Relaxed structures from a DFT study of CoCp(CO)2 adsorbed on a free sheet of graphene

They can include metastable forms and reference structures, such as a clean host or a free molecule. Learned potentials proposed many of the starting structures, and made any amorphous part.

A slab (C57CoH5O2), relaxed in r2SCAN+rVV10 with the first atom held:
65
Lattice="12.2736 0 0 -6.1368 10.6293 0 0 0 21" pbc="T T F"
C 0 0 5.001
C 2.454 -0.001 5.02
C 7.363 -0.001 5.016
C 9.819 0 5.003
C 0 1.417 4.997
C 2.454 1.417 5.02
C 4.908 1.416 5.027
C 7.364 1.417 5.008
C 9.819 1.417 4.994
C -1.228 2.126 4.993
C 1.226 2.125 5.01
C 3.681 2.125 5.029
C 6.136 2.125 5.018
C 8.591 2.126 4.998
C -1.228 3.542 5
C 1.226 3.542 5.019
C 3.681 3.542 5.033
C 6.136 3.543 5.024
C 8.592 3.542 5.002
C -2.455 4.251 4.999
C -0.001 4.25 5.013
C 2.453 4.251 5.031
C 4.908 4.251 5.034
C 7.364 4.251 5.018
C -2.455 5.668 5.006
C -0.001 5.668 5.023
C 2.454 5.668 5.036
C 4.909 5.668 5.035
C 7.364 5.668 5.023
C -3.682 6.377 5.015
C -1.228 6.376 5.017
C 1.226 6.376 5.032
C 3.681 6.377 5.037
C 6.137 6.377 5.03
C -3.682 7.794 5.022
C -1.228 7.793 5.027
C 1.226 7.794 5.031
C 3.682 7.794 5.03
C 6.137 7.794 5.024
C -4.91 8.503 5.02
C -2.455 8.502 5.026
C -0.001 8.502 5.03
C 2.454 8.502 5.027
C 4.909 8.503 5.021
C -4.91 9.92 5.013
C -2.456 9.919 5.027
C -0.001 9.919 5.027
C 2.454 9.92 5.015
C 4.91 9.92 5.008
C -1.228 10.628 5.029
H 8.62 0.525 7.564
H 6.934 2.622 7.678
O 0.036 2.562 8.104
O -2.625 5.739 8.172
C 8.468 1.185 8.404
C -1.076 2.71 8.367
C -2.664 4.613 8.407
C 7.588 2.278 8.464
Co 9.55 2.941 8.781
C 9.169 1.122 9.659
C 7.739 2.892 9.758
H 9.932 0.401 9.909
H 7.21 3.77 10.095
C 8.685 2.151 10.51
H 9.007 2.355 11.518

A slab (C57CoH5O2), relaxed in r2SCAN+rVV10 with the first atom held:
65
Lattice="12.2736 0 0 -6.1368 10.6293 0 0 0 21" pbc="T T F"
C 0 0 5.001
C 2.455 0.001 5.006
C 4.91 0 4.998
C 7.364 0 4.992
C 9.82 0 4.992
C 0 1.417 5.004
C 2.455 1.418 5.005
C 4.91 1.417 5.004
C 7.365 1.417 5.003
C 9.819 1.417 5.002
C -1.227 2.126 5.004
C 1.228 2.126 5.002
C 3.683 2.126 5.004
C 6.137 2.126 5.005
C 8.592 2.126 5.006
C -1.227 3.543 5.003
C 1.228 3.543 4.993
C 3.683 3.544 4.996
C 6.138 3.544 5.006
C 8.592 3.543 5.009
C -2.454 4.253 5.006
C 0 4.253 4.992
C 2.455 4.253 4.985
C 4.91 4.253 4.997
C 7.365 4.253 5.008
C -2.454 5.67 5.003
C 0.001 5.671 4.983
C 2.455 5.671 4.971
C 4.91 5.671 4.988
C 7.365 5.67 5.006
C -3.682 6.379 5.006
C -1.227 6.379 4.992
C 1.228 6.38 4.969
C 3.682 6.38 4.973
C 6.137 6.379 4.998
C -3.681 7.796 5.005
C -1.226 7.796 4.988
C 1.228 7.796 4.967
C 3.683 7.796 4.973
C 6.137 7.796 4.995
C -4.909 8.505 5.003
C -2.454 8.505 5
C 0.001 8.505 4.974
C 2.455 8.505 4.972
C 4.91 8.505 4.983
C -4.909 9.921 5.004
C -2.454 9.921 5.002
C 0.001 9.921 4.985
C 2.455 9.921 4.986
C 4.91 9.921 4.989
H 1.084 4.913 7.591
H 3.766 5.142 7.595
O 0.01 8.956 8.138
O 4.134 9.293 8.084
C 3.372 8.47 8.345
C 1.699 5.261 8.406
C 3.098 5.38 8.409
C 0.903 8.27 8.377
Co 2.233 7.257 8.756
C 1.219 5.726 9.681
C 3.489 5.918 9.686
H 0.182 5.78 9.974
H 4.502 6.145 9.981
C 2.331 6.09 10.486
H 2.296 6.468 11.495

A slab (C57CoH5O2), relaxed in r2SCAN+rVV10 with the first atom held:
65
Lattice="12.2736 0 0 -6.1368 10.6293 0 0 0 21" pbc="T T F"
C 0 0 5.001
C 2.454 0 5.009
C 4.909 0 5.003
C 7.364 0.001 4.992
C 9.819 0 4.998
C 0 1.417 5.002
C 2.455 1.417 5.009
C 4.91 1.418 4.998
C 7.365 1.418 4.983
C 9.819 1.418 4.991
C -1.227 2.127 4.995
C 1.227 2.126 5.008
C 3.682 2.126 5.007
C 6.137 2.127 4.988
C 8.591 2.126 4.982
C -1.228 3.543 4.992
C 1.227 3.543 5.011
C 3.682 3.543 5.01
C 6.137 3.543 4.991
C 8.592 3.543 4.981
C -2.455 4.251 4.986
C -0.001 4.251 5.006
C 2.455 4.252 5.015
C 4.91 4.252 5.003
C 7.364 4.252 4.987
C -2.455 5.668 4.999
C 0 5.668 5.012
C 2.455 5.669 5.017
C 4.91 5.669 5.008
C 7.364 5.668 4.998
C -3.682 6.377 5.003
C -1.228 6.377 5.01
C 1.227 6.377 5.017
C 3.682 6.377 5.015
C 6.137 6.377 5.005
C -3.682 7.794 5.011
C -1.227 7.794 5.013
C 1.227 7.794 5.015
C 3.682 7.794 5.013
C 6.137 7.794 5.009
C -4.91 8.503 5.01
C -2.455 8.503 5.012
C 0 8.503 5.012
C 2.455 8.503 5.01
C 4.91 8.503 5.009
C -4.91 9.92 5.008
C -2.455 9.92 5.01
C 0 9.92 5.002
C 2.455 9.92 4.999
C 4.91 9.92 5.003
H 5.924 0.753 7.557
H 8.539 0.127 7.681
O -2.075 3.89 8.136
O 6.182 4.96 8.105
C 6.582 0.899 8.399
C 9.195 3.384 8.384
C 6.794 4.02 8.365
C 7.946 0.571 8.466
Co 7.707 2.628 8.775
C 6.22 1.511 9.65
C 8.431 0.972 9.761
H 5.242 1.895 9.895
H 9.449 0.87 10.103
C 7.354 1.514 10.507
H 7.396 1.896 11.513

A slab (C57CoH5O2), relaxed in r2SCAN+rVV10 with the first atom held:
65
Lattice="12.2736 0 0 -6.1368 10.6293 0 0 0 21" pbc="T T F"
C 0 0 5.001
C 2.455 0 5.023
C 4.91 -0.001 5.024
C 7.365 0 5.005
C 9.819 0 4.984
C 0 1.417 4.997
C 2.455 1.417 5.02
C 4.91 1.417 5.022
C 7.365 1.417 4.999
C 9.819 1.417 4.98
C -1.227 2.125 4.987
C 1.227 2.126 5.008
C 3.683 2.125 5.023
C 6.138 2.125 5.014
C 8.592 2.125 4.986
C -1.227 3.542 4.996
C 1.228 3.542 5.009
C 3.682 3.542 5.022
C 6.138 3.542 5.018
C 8.592 3.542 4.999
C -2.454 4.25 5.004
C 0 4.25 5.005
C 2.455 4.25 5.018
C 4.91 4.25 5.023
C 7.365 4.25 5.014
C -2.454 5.668 5.017
C 0 5.667 5.015
C 2.455 5.668 5.018
C 4.91 5.668 5.022
C 7.365 5.667 5.022
C -3.682 6.376 5.023
C -1.227 6.376 5.02
C 1.228 6.376 5.017
C 3.682 6.376 5.018
C 6.137 6.376 5.023
C -3.681 7.794 5.027
C -1.227 7.794 5.025
C 1.227 7.794 5.016
C 3.682 7.794 5.009
C 6.137 7.794 5.019
C -4.909 8.502 5.022
C -2.454 8.502 5.028
C 0 8.503 5.02
C 2.455 8.503 5.006
C 4.91 8.503 5.006
C -4.909 9.92 5.016
C -2.454 9.92 5.027
C 0.001 9.92 5.018
C 2.456 9.921 4.996
C 4.909 9.921 4.992
H 3.497 9.081 7.592
H 6.153 9.513 7.659
O 0.076 3.021 8.091
O 8.245 2.426 8.159
C 9.182 1.801 8.399
C -0.636 2.157 8.357
C 4.065 9.474 8.421
C 5.45 9.699 8.456
Co 10.576 0.877 8.777
C 3.522 9.905 9.681
C 5.771 10.266 9.741
H 2.477 9.882 9.95
H -5.517 10.569 10.059
C 4.585 10.353 10.512
H 10.635 0.099 11.519
